Relaxed structures: P-4m2 Ga2AsP(100) [zincblende (110)] on Amm2 BaTiO3(100)

3 cells of Ga2AsP(100) on 4 of BaTiO3(100), with [001] along [010]; the film is strained by +1.9% and −3.1% in the plane and −0.1% along its normal. The learned potential PET-MAD placed the film on the substrate, for up to three pairs of terminations. DFT then relaxed up to 6 Å on each side of the interface, with the rest of the substrate held and the rest of the film rigid, and the same atoms of each slab alone.

The interface (18 As, 20 Ba, 36 Ga, 60 O, 18 P and 20 Ti atoms), relaxed in r2SCAN+rVV10:
172
Lattice="-4.0028 4.0134 0 -8.0479 -8.0268 0 0 0 56" pbc="T T F"
O -9.994 -5.962 7.034
O -5.98 -5.962 7.034
O -5.97 -1.949 7.034
O -1.956 -1.949 7.034
Ba -12.046 -4.016 7.081
Ba -8.033 -4.016 7.081
Ba -8.022 -0.003 7.081
Ba -4.009 -0.003 7.081
O -7.977 -5.98 8.94
O -10.003 -3.945 8.94
O -5.99 -3.945 8.94
Ti -10.067 -2.04 8.926
O -7.966 -1.967 8.94
Ti -6.053 -2.04 8.926
O -3.953 -1.967 8.94
O -5.979 0.068 8.94
O -1.966 0.068 8.94
Ti -6.043 1.973 8.926
O -3.942 2.046 8.94
Ti -2.029 1.973 8.926
O -9.995 -5.965 10.969
O -5.981 -5.965 10.969
Ba -12.045 -4.01 10.977
Ba -8.031 -4.01 10.977
O -5.971 -1.951 10.969
O -1.958 -1.951 10.969
Ba -8.021 0.003 10.977
Ba -4.007 0.003 10.977
Ti -6.077 -6.061 12.939
O -7.961 -5.971 12.939
O -9.995 -3.932 12.939
O -5.982 -3.932 12.939
O -7.95 -1.958 12.939
Ti -6.067 -2.048 12.939
O -3.937 -1.958 12.939
Ti -2.053 -2.048 12.939
O -5.971 0.081 12.939
O -1.958 0.081 12.939
Ti -2.043 1.965 12.939
O -3.927 2.055 12.939
Ba -8.043 -8.021 14.924
O -9.994 -5.965 14.924
O -5.981 -5.965 14.924
Ba -8.032 -4.008 14.924
Ba -4.019 -4.008 14.924
O -5.97 -1.952 14.924
O -1.957 -1.952 14.924
Ba -4.008 0.005 14.924
Ti -6.077 -6.061 16.91
O -7.961 -5.971 16.91
O -9.995 -3.932 16.91
O -5.982 -3.932 16.91
O -7.95 -1.958 16.91
Ti -6.067 -2.048 16.91
O -3.937 -1.958 16.91
Ti -2.053 -2.048 16.91
O -5.971 0.081 16.91
O -1.958 0.081 16.91
Ti -2.043 1.965 16.91
O -3.927 2.055 16.91
Ba -8.043 -8.021 18.896
O -9.994 -5.965 18.896
O -5.981 -5.965 18.896
Ba -8.032 -4.008 18.896
Ba -4.019 -4.008 18.896
O -5.97 -1.952 18.896
O -1.957 -1.952 18.896
Ba -4.008 0.005 18.896
O -9.989 -3.942 20.838
Ti -6.038 -2.062 20.844
Ti -2.078 1.963 20.829
O -3.946 2.057 20.828
O -7.965 -5.97 20.91
O -5.931 -3.896 20.888
Ti -10.084 -2.066 20.913
Ti -2.059 -2.044 20.912
O -7.884 -1.948 20.88
O -5.966 0.089 20.916
O -1.975 0.091 20.889
O -3.935 -1.943 20.953
O -10.163 -5.902 22.809
Ba -12.041 -4.016 22.819
Ba -7.978 -3.957 22.832
O -9.89 -1.951 22.768
O -5.893 2.049 22.914
Ba -7.903 -0.068 22.971
Ba -4.11 0.03 22.969
O -6.014 -1.994 23.107
O -8.035 -5.994 24.547
Ti -9.948 -6.007 24.639
O -1.961 0.186 24.611
O -5.884 -4.207 24.733
O -9.826 -3.847 24.664
O -3.956 -1.857 24.823
Ti -6.274 -6.136 24.879
Ti -2.18 -1.756 24.917
Ti -5.859 -2.437 25.011
O -5.786 0.492 25.336
O -3.488 2.401 25.438
O -7.547 -2.096 25.591
Ga -3.498 3.272 27.161
P -6.757 -6.524 27.26
P -4.489 -3.556 27.274
Ga -8.453 -1.86 27.31
P -1.758 -1.064 27.35
Ga -6.167 0.664 27.271
As -10.287 -5.759 29.031
Ga -7.874 -5.466 29.069
As -5.019 -0.405 29.139
As -7.571 -3.076 29.185
Ga -2.649 -0.081 29.23
Ga -5.204 -2.792 29.311
Ga -11.302 -4.721 31.041
P -6.994 -6.401 31.084
Ga -8.677 -2.066 31.102
P -1.599 -1.045 31.118
Ga -5.967 0.655 31.104
P -4.261 -3.767 31.189
As -10.319 -5.738 33.056
Ga -7.929 -5.455 33.056
As -7.637 -3.062 33.056
Ga -5.247 -2.779 33.056
As -4.954 -0.387 33.056
Ga -2.564 -0.103 33.056
P -6.967 -6.397 35.009
Ga -11.327 -4.704 35.01
P -4.285 -3.722 35.009
Ga -8.645 -2.028 35.01
P -1.602 -1.046 35.009
Ga -5.962 0.648 35.01
As -10.319 -5.738 36.963
Ga -7.929 -5.455 36.963
As -7.637 -3.062 36.963
Ga -5.247 -2.779 36.963
As -4.954 -0.387 36.963
Ga -2.564 -0.103 36.963
P -6.967 -6.397 38.916
Ga -11.327 -4.704 38.917
P -4.285 -3.722 38.916
Ga -8.645 -2.028 38.917
P -1.602 -1.046 38.916
Ga -5.962 0.648 38.917
As -10.319 -5.738 40.871
Ga -7.929 -5.455 40.87
As -7.637 -3.062 40.871
Ga -5.247 -2.779 40.87
As -4.954 -0.387 40.871
Ga -2.564 -0.103 40.87
P -6.967 -6.397 42.823
Ga -11.327 -4.704 42.824
P -4.285 -3.722 42.823
Ga -8.645 -2.028 42.824
P -1.602 -1.046 42.823
Ga -5.962 0.648 42.824
Ga -7.938 -5.427 44.746
Ga -5.255 -2.752 44.746
Ga -2.572 -0.076 44.746
As -10.338 -5.705 44.805
As -7.655 -3.029 44.805
As -4.972 -0.354 44.805
P -6.97 -6.399 46.691
P -4.287 -3.724 46.691
P -1.604 -1.048 46.691
Ga -11.326 -4.712 46.844
Ga -8.643 -2.036 46.844
Ga -5.961 0.639 46.844
Ga -8.227 -5.147 48.205
Ga -5.544 -2.471 48.205
Ga -2.862 0.204 48.205
As -10.433 -5.618 48.961
As -7.751 -2.942 48.961
As -5.068 -0.267 48.961

The strained slab of P-4m2 Ga2AsP(100) [zincblende (110)] alone (18 As, 36 Ga and 18 P atoms), relaxed in r2SCAN+rVV10:
72
Lattice="-4.0028 4.0134 0 -8.0479 -8.0268 0 0 0 35.84" pbc="T T F"
P -7.069 -6.304 6.958
P -4.385 -3.63 6.96
P -1.704 -0.953 6.959
Ga -11.584 -4.461 7.521
Ga -8.9 -1.788 7.521
Ga -6.216 0.889 7.522
Ga -7.897 -5.47 9.022
Ga -5.215 -2.794 9.023
Ga -2.531 -0.118 9.023
As -10.288 -5.754 9.071
As -7.606 -3.079 9.071
As -4.923 -0.404 9.07
P -6.963 -6.404 11.021
Ga -11.319 -4.719 11.036
P -4.279 -3.729 11.022
Ga -8.635 -2.044 11.036
P -1.6 -1.054 11.022
Ga -5.951 0.632 11.034
As -10.295 -5.748 12.977
Ga -7.905 -5.464 12.977
As -7.613 -3.072 12.977
Ga -5.223 -2.789 12.977
As -4.93 -0.397 12.977
Ga -2.54 -0.113 12.977
P -6.943 -6.407 14.93
Ga -11.303 -4.714 14.931
P -4.26 -3.732 14.93
Ga -8.621 -2.038 14.931
P -1.578 -1.056 14.93
Ga -5.938 0.638 14.931
As -10.295 -5.748 16.885
Ga -7.905 -5.464 16.884
As -7.613 -3.072 16.885
Ga -5.223 -2.789 16.884
As -4.93 -0.397 16.885
Ga -2.54 -0.113 16.884
P -6.943 -6.407 18.837
Ga -11.303 -4.714 18.838
P -4.26 -3.732 18.837
Ga -8.621 -2.038 18.838
P -1.578 -1.056 18.837
Ga -5.938 0.638 18.838
As -10.295 -5.748 20.792
Ga -7.905 -5.464 20.791
As -7.613 -3.072 20.792
Ga -5.223 -2.789 20.791
As -4.93 -0.397 20.792
Ga -2.54 -0.113 20.791
P -6.943 -6.407 22.744
Ga -11.303 -4.714 22.745
P -4.26 -3.732 22.744
Ga -8.621 -2.038 22.745
P -1.578 -1.056 22.744
Ga -5.938 0.638 22.745
As -10.314 -5.715 24.727
Ga -7.913 -5.437 24.667
As -7.631 -3.039 24.727
Ga -5.231 -2.762 24.667
As -4.948 -0.364 24.727
Ga -2.548 -0.086 24.667
P -6.945 -6.409 26.612
P -4.263 -3.734 26.612
P -1.58 -1.058 26.612
Ga -11.302 -4.722 26.766
Ga -8.619 -2.046 26.766
Ga -5.937 0.63 26.766
Ga -8.203 -5.157 28.125
Ga -5.52 -2.481 28.125
Ga -2.838 0.194 28.125
As -10.409 -5.628 28.882
As -7.726 -2.952 28.882
As -5.044 -0.277 28.882

The interface (18 As, 20 Ba, 36 Ga, 60 O, 18 P and 20 Ti atoms), relaxed in r2SCAN+rVV10:
172
Lattice="-4.0028 4.0134 0 -8.0479 -8.0268 0 0 0 56" pbc="T T F"
O -9.994 -5.962 6.82
O -5.98 -5.962 6.82
O -5.97 -1.949 6.82
O -1.956 -1.949 6.82
Ba -12.046 -4.016 6.867
Ba -8.033 -4.016 6.867
Ba -8.022 -0.003 6.867
Ba -4.009 -0.003 6.867
O -7.977 -5.98 8.726
O -10.003 -3.945 8.726
O -5.99 -3.945 8.726
Ti -10.067 -2.04 8.712
O -7.966 -1.967 8.726
Ti -6.053 -2.04 8.712
O -3.953 -1.967 8.726
O -5.979 0.068 8.726
O -1.966 0.068 8.726
Ti -6.043 1.973 8.712
O -3.942 2.046 8.726
Ti -2.029 1.973 8.712
O -9.995 -5.965 10.755
O -5.981 -5.965 10.755
Ba -12.045 -4.01 10.763
Ba -8.031 -4.01 10.763
O -5.971 -1.951 10.755
O -1.958 -1.951 10.755
Ba -8.021 0.003 10.763
Ba -4.007 0.003 10.763
Ti -6.077 -6.061 12.725
O -7.961 -5.971 12.725
O -9.995 -3.932 12.725
O -5.982 -3.932 12.725
O -7.95 -1.958 12.725
Ti -6.067 -2.048 12.725
O -3.937 -1.958 12.725
Ti -2.053 -2.048 12.725
O -5.971 0.081 12.725
O -1.958 0.081 12.725
Ti -2.043 1.965 12.725
O -3.927 2.055 12.725
Ba -8.043 -8.021 14.711
O -9.994 -5.965 14.711
O -5.981 -5.965 14.711
Ba -8.032 -4.008 14.711
Ba -4.019 -4.008 14.711
O -5.97 -1.952 14.711
O -1.957 -1.952 14.711
Ba -4.008 0.005 14.711
Ti -6.077 -6.061 16.696
O -7.961 -5.971 16.696
O -9.995 -3.932 16.696
O -5.982 -3.932 16.696
O -7.95 -1.958 16.696
Ti -6.067 -2.048 16.696
O -3.937 -1.958 16.696
Ti -2.053 -2.048 16.696
O -5.971 0.081 16.696
O -1.958 0.081 16.696
Ti -2.043 1.965 16.696
O -3.927 2.055 16.696
Ba -8.043 -8.021 18.682
O -9.994 -5.965 18.682
O -5.981 -5.965 18.682
Ba -8.032 -4.008 18.682
Ba -4.019 -4.008 18.682
O -5.97 -1.952 18.682
O -1.957 -1.952 18.682
Ba -4.008 0.005 18.682
Ti -2.046 1.976 20.613
O -3.908 2.066 20.648
Ti -6.103 -6.056 20.701
O -7.978 -5.944 20.697
O -10.009 -3.926 20.67
O -5.98 -3.937 20.657
Ti -6.083 -2.081 20.685
O -7.952 -1.968 20.658
O -3.912 -1.98 20.695
O -5.944 0.082 20.654
O -1.94 0.118 20.671
Ti -6.036 1.935 20.665
O -6.056 -1.973 22.647
Ba -7.965 -0.033 22.616
Ba -3.943 -0.037 22.629
O -5.883 2.062 22.631
Ba -8.04 -8.011 22.712
O -6.004 -5.956 22.656
O -10.05 -5.921 22.696
Ba -8.076 -3.948 22.703
O -5.865 -4.012 24.457
O -3.831 -2.008 24.496
O -5.896 0.04 24.476
Ti -2.078 1.905 24.532
Ti -5.616 -2.149 24.643
O -1.998 0.167 24.6
Ti -5.886 1.799 24.59
O -8.129 -5.85 24.673
Ti -6.353 -5.923 24.696
O -9.94 -3.658 24.706
O -3.976 2.091 24.69
O -6.273 -1.992 26.252
As -9.383 -1.394 27.302
As -0.014 0.002 27.337
As -6.593 1.327 27.322
Ga -6.997 -1.04 27.639
Ga -9.842 -3.591 28.039
Ga -4.412 1.803 28.084
Ga -6.292 -4.394 29.348
Ga -3.623 -1.761 29.356
Ga -8.917 -7.141 29.458
P -5.951 -2.079 29.491
P -8.593 -4.814 29.551
P -3.192 0.54 29.569
As -9.285 -1.411 31.376
As -6.616 1.244 31.387
Ga -9.554 -3.809 31.482
Ga -6.879 -1.159 31.455
Ga -4.217 1.512 31.485
As -3.895 3.903 31.455
P -8.603 -4.796 33.395
Ga -6.278 -4.44 33.396
P -5.921 -2.12 33.395
Ga -3.595 -1.765 33.396
P -3.238 0.555 33.395
Ga -0.913 0.911 33.396
Ga -9.566 -3.853 35.349
As -9.273 -1.461 35.35
Ga -6.883 -1.178 35.349
As -6.59 1.215 35.35
Ga -4.2 1.498 35.349
As -3.908 3.89 35.35
P -8.603 -4.796 37.302
Ga -6.278 -4.44 37.303
P -5.921 -2.12 37.302
Ga -3.595 -1.765 37.303
P -3.238 0.555 37.302
Ga -0.913 0.911 37.303
Ga -9.566 -3.853 39.256
As -9.273 -1.461 39.257
Ga -6.883 -1.178 39.256
As -6.59 1.215 39.257
Ga -4.2 1.498 39.256
As -3.908 3.89 39.257
P -8.603 -4.796 41.209
Ga -6.278 -4.44 41.21
P -5.921 -2.12 41.209
Ga -3.595 -1.765 41.21
P -3.238 0.555 41.209
Ga -0.913 0.911 41.21
Ga -9.566 -3.853 43.163
As -9.273 -1.461 43.164
Ga -6.883 -1.178 43.163
As -6.59 1.215 43.164
Ga -4.2 1.498 43.163
As -3.908 3.89 43.164
P -8.623 -4.793 45.119
Ga -6.292 -4.446 45.106
P -5.94 -2.118 45.119
Ga -3.609 -1.77 45.106
P -3.258 0.558 45.119
Ga -0.926 0.905 45.106
Ga -9.558 -3.859 47.118
As -9.267 -1.469 47.071
Ga -6.875 -1.183 47.118
As -6.584 1.207 47.071
Ga -4.192 1.492 47.118
As -3.901 3.882 47.071
Ga -6.558 -4.188 48.62
Ga -3.875 -1.513 48.62
Ga -1.193 1.163 48.62
P -8.73 -4.693 49.181
P -6.047 -2.018 49.181
P -3.364 0.658 49.181

The strained slab of P-4m2 Ga2AsP(100) [zincblende (110)] alone (18 As, 36 Ga and 18 P atoms), relaxed in r2SCAN+rVV10:
72
Lattice="-4.0028 4.0134 0 -8.0479 -8.0268 0 0 0 35.84" pbc="T T F"
As -5.391 -5.364 6.959
As -2.709 -2.689 6.959
As -0.026 -0.014 6.958
Ga -9.87 -3.557 7.714
Ga -7.186 -0.882 7.713
Ga -4.504 1.793 7.713
Ga -6.28 -4.46 9.076
Ga -3.598 -1.785 9.074
Ga -0.915 0.89 9.076
P -8.611 -4.81 9.224
P -5.926 -2.133 9.225
P -3.244 0.542 9.225
As -9.294 -1.443 11.113
As -6.611 1.233 11.112
As -3.928 3.908 11.114
Ga -9.575 -3.843 11.172
Ga -6.893 -1.166 11.171
Ga -4.21 1.509 11.172
P -8.607 -4.81 13.095
Ga -6.281 -4.454 13.096
P -5.924 -2.134 13.095
Ga -3.599 -1.779 13.096
P -3.241 0.541 13.095
Ga -0.916 0.897 13.096
Ga -9.569 -3.867 15.049
As -9.276 -1.475 15.05
Ga -6.886 -1.192 15.049
As -6.594 1.201 15.05
Ga -4.204 1.484 15.049
As -3.911 3.876 15.05
P -8.607 -4.81 17.002
Ga -6.281 -4.454 17.003
P -5.924 -2.134 17.002
Ga -3.599 -1.779 17.003
P -3.241 0.541 17.002
Ga -0.916 0.897 17.003
Ga -9.569 -3.867 18.956
As -9.276 -1.475 18.957
Ga -6.886 -1.192 18.956
As -6.594 1.201 18.957
Ga -4.204 1.484 18.956
As -3.911 3.876 18.957
P -8.607 -4.81 20.91
Ga -6.281 -4.454 20.91
P -5.924 -2.134 20.91
Ga -3.599 -1.779 20.91
P -3.241 0.541 20.91
Ga -0.916 0.897 20.91
Ga -9.569 -3.867 22.863
As -9.276 -1.475 22.864
Ga -6.886 -1.192 22.863
As -6.594 1.201 22.864
Ga -4.204 1.484 22.863
As -3.911 3.876 22.864
P -8.626 -4.807 24.819
Ga -6.295 -4.46 24.806
P -5.943 -2.132 24.819
Ga -3.612 -1.784 24.806
P -3.261 0.544 24.819
Ga -0.929 0.891 24.806
Ga -9.561 -3.873 26.818
As -9.27 -1.483 26.771
Ga -6.878 -1.197 26.818
As -6.587 1.193 26.771
Ga -4.196 1.478 26.818
As -3.905 3.868 26.771
Ga -6.561 -4.202 28.32
Ga -3.878 -1.527 28.32
Ga -1.196 1.149 28.32
P -8.733 -4.707 28.881
P -6.05 -2.032 28.881
P -3.368 0.644 28.881

The interface (18 As, 20 Ba, 36 Ga, 60 O, 18 P and 20 Ti atoms), relaxed in r2SCAN+rVV10:
172
Lattice="-4.0028 4.0134 0 -8.0479 -8.0268 0 0 0 56" pbc="T T F"
O -7.891 -5.929 6.543
O -9.95 -3.867 6.544
O -5.936 -3.867 6.544
O -7.88 -1.916 6.543
O -3.867 -1.916 6.543
O -5.926 0.146 6.544
O -1.912 0.146 6.544
O -3.857 2.097 6.543
Ti -10.095 -2.063 6.664
Ti -6.081 -2.063 6.664
Ti -6.071 1.95 6.664
Ti -2.057 1.95 6.664
O -9.987 -5.959 8.543
Ba -12.043 -4.007 8.461
Ba -8.029 -4.007 8.461
O -9.976 -1.945 8.543
O -5.963 -1.945 8.543
Ba -8.018 0.006 8.461
Ba -4.005 0.006 8.461
O -5.952 2.068 8.543
Ti -6.096 -6.079 10.546
O -7.94 -5.962 10.529
O -9.984 -3.913 10.53
O -5.971 -3.913 10.53
Ti -6.086 -2.066 10.546
Ti -2.073 -2.066 10.546
O -7.929 -1.949 10.529
O -3.916 -1.949 10.529
O -5.96 0.1 10.53
O -1.947 0.1 10.53
Ti -2.062 1.947 10.546
O -3.906 2.064 10.529
Ba -8.043 -8.021 12.511
O -9.994 -5.965 12.511
O -5.981 -5.965 12.511
Ba -8.032 -4.008 12.511
Ba -4.019 -4.008 12.511
O -5.97 -1.952 12.511
O -1.957 -1.952 12.511
Ba -4.008 0.005 12.511
Ti -6.077 -6.061 14.496
O -7.961 -5.971 14.496
O -9.995 -3.932 14.496
O -5.982 -3.932 14.496
O -7.95 -1.958 14.496
Ti -6.067 -2.048 14.496
O -3.937 -1.958 14.496
Ti -2.053 -2.048 14.496
O -5.971 0.081 14.496
O -1.958 0.081 14.496
Ti -2.043 1.965 14.496
O -3.927 2.055 14.496
Ba -8.043 -8.021 16.482
O -9.994 -5.965 16.482
O -5.981 -5.965 16.482
Ba -8.032 -4.008 16.482
Ba -4.019 -4.008 16.482
O -5.97 -1.952 16.482
O -1.957 -1.952 16.482
Ba -4.008 0.005 16.482
Ti -6.077 -6.061 18.468
O -7.961 -5.971 18.468
O -9.995 -3.932 18.468
O -5.982 -3.932 18.468
O -7.95 -1.958 18.468
Ti -6.067 -2.048 18.468
O -3.937 -1.958 18.468
Ti -2.053 -2.048 18.468
O -5.971 0.081 18.468
O -1.958 0.081 18.468
Ti -2.043 1.965 18.468
O -3.927 2.055 18.468
Ba -8.042 -8.019 20.429
O -9.994 -5.969 20.422
O -5.983 -5.962 20.431
Ba -8.027 -4.007 20.435
Ba -4.017 -4.003 20.436
O -5.969 -1.953 20.431
O -1.965 -1.956 20.44
Ba -4.005 0.004 20.44
O -10.002 -3.943 22.439
O -3.949 2.047 22.446
O -7.973 -5.977 22.461
O -5.987 -3.946 22.476
Ti -10.061 -2.041 22.484
O -7.971 -1.96 22.458
Ti -6.058 -2.029 22.497
O -3.945 -1.965 22.486
O -5.976 0.069 22.467
O -1.965 0.064 22.469
Ti -6.03 1.974 22.492
Ti -2.031 1.98 22.484
Ba -8.042 -8.021 24.312
O -10.014 -5.935 24.344
Ba -4.034 -4.001 24.34
Ba -8.028 -4.018 24.36
O -9.979 -1.985 24.383
O -5.991 -1.937 24.365
Ba -3.999 -0.009 24.375
O -5.931 2.051 24.401
P -6.397 -4.545 27.533
P -3.731 -1.882 27.525
P -1.043 0.803 27.531
Ga -1.546 -1.389 28.027
Ga -6.907 -6.719 28.064
Ga -4.241 -4.038 28.136
As -9.623 -4.006 29.617
Ga -7.226 -3.723 29.595
Ga -4.546 -1.053 29.591
As -4.261 1.343 29.605
Ga -1.864 1.623 29.594
As -6.943 -1.327 29.651
P -6.303 -4.657 31.586
Ga -10.658 -2.97 31.588
P -3.616 -1.977 31.584
Ga -7.982 -0.286 31.606
P -0.934 0.693 31.582
Ga -5.29 2.379 31.583
As -9.637 -3.997 33.54
Ga -7.247 -3.713 33.539
As -6.954 -1.321 33.54
Ga -4.565 -1.038 33.539
As -4.272 1.355 33.54
Ga -1.882 1.638 33.539
P -6.285 -4.656 35.493
Ga -10.645 -2.962 35.494
P -3.602 -1.98 35.493
Ga -7.962 -0.287 35.494
P -0.92 0.695 35.493
Ga -5.28 2.389 35.494
As -9.637 -3.997 37.447
Ga -7.247 -3.713 37.447
As -6.954 -1.321 37.447
Ga -4.565 -1.038 37.447
As -4.272 1.355 37.447
Ga -1.882 1.638 37.447
P -6.285 -4.656 39.4
Ga -10.645 -2.962 39.401
P -3.602 -1.98 39.4
Ga -7.962 -0.287 39.401
P -0.92 0.695 39.4
Ga -5.28 2.389 39.401
As -9.637 -3.997 41.354
Ga -7.247 -3.713 41.354
As -6.954 -1.321 41.354
Ga -4.565 -1.038 41.354
As -4.272 1.355 41.354
Ga -1.882 1.638 41.354
P -6.285 -4.656 43.307
Ga -10.645 -2.962 43.308
P -3.602 -1.98 43.307
Ga -7.962 -0.287 43.308
P -0.92 0.695 43.307
Ga -5.28 2.389 43.308
Ga -7.255 -3.686 45.23
Ga -4.573 -1.01 45.23
Ga -1.89 1.665 45.23
As -9.655 -3.964 45.289
As -6.973 -1.288 45.289
As -4.29 1.388 45.289
P -6.287 -4.658 47.175
P -3.605 -1.983 47.175
P -0.922 0.693 47.175
Ga -10.644 -2.97 47.328
Ga -7.961 -0.295 47.328
Ga -5.279 2.381 47.328
Ga -7.545 -3.406 48.688
Ga -4.862 -0.73 48.688
Ga -2.179 1.946 48.688
As -9.751 -3.877 49.444
As -7.068 -1.201 49.444
As -4.386 1.475 49.444
